Relaxed crystal structures

YScIn (P63/mmc), relaxed in r2SCAN+rVV10:
{"group": "P6_3/mmc", "cell": {"a": 5.141, "c": 6.67}, "sites": [["Y", "2a", 0, 0, 0], ["Sc", "2c", "1/3", "2/3", 0.25], ["In", "2d", "1/3", "2/3", 0.75]]}

ScZnIn2 (P4/mmm), relaxed in r2SCAN+rVV10:
{"group": "P4/mmm", "cell": {"a": 4.328, "c": 4.263}, "sites": [["Sc", "1a", 0, 0, 0], ["Zn", "1c", 0.5, 0.5, 0], ["In", "2e", 0, 0.5, 0.5]]}

ScRhIn (P-62m), relaxed in r2SCAN+rVV10:
{"group": "P-62m", "cell": {"a": 7.674, "c": 3.239}, "sites": [["Sc", "3f", 0.391, 0, 0], ["Rh", "1a", 0, 0, 0], ["Rh", "2d", "1/3", "2/3", 0.5], ["In", "3g", 0.7193, 0, 0.5]]}

YScIn (P63/mmc), relaxed in r2SCAN+rVV10:
{"group": "P6_3/mmc", "cell": {"a": 5.248, "c": 6.43}, "sites": [["Sc", "2a", 0, 0, 0], ["Y", "2c", "1/3", "2/3", 0.25], ["In", "2d", "1/3", "2/3", 0.75]]}
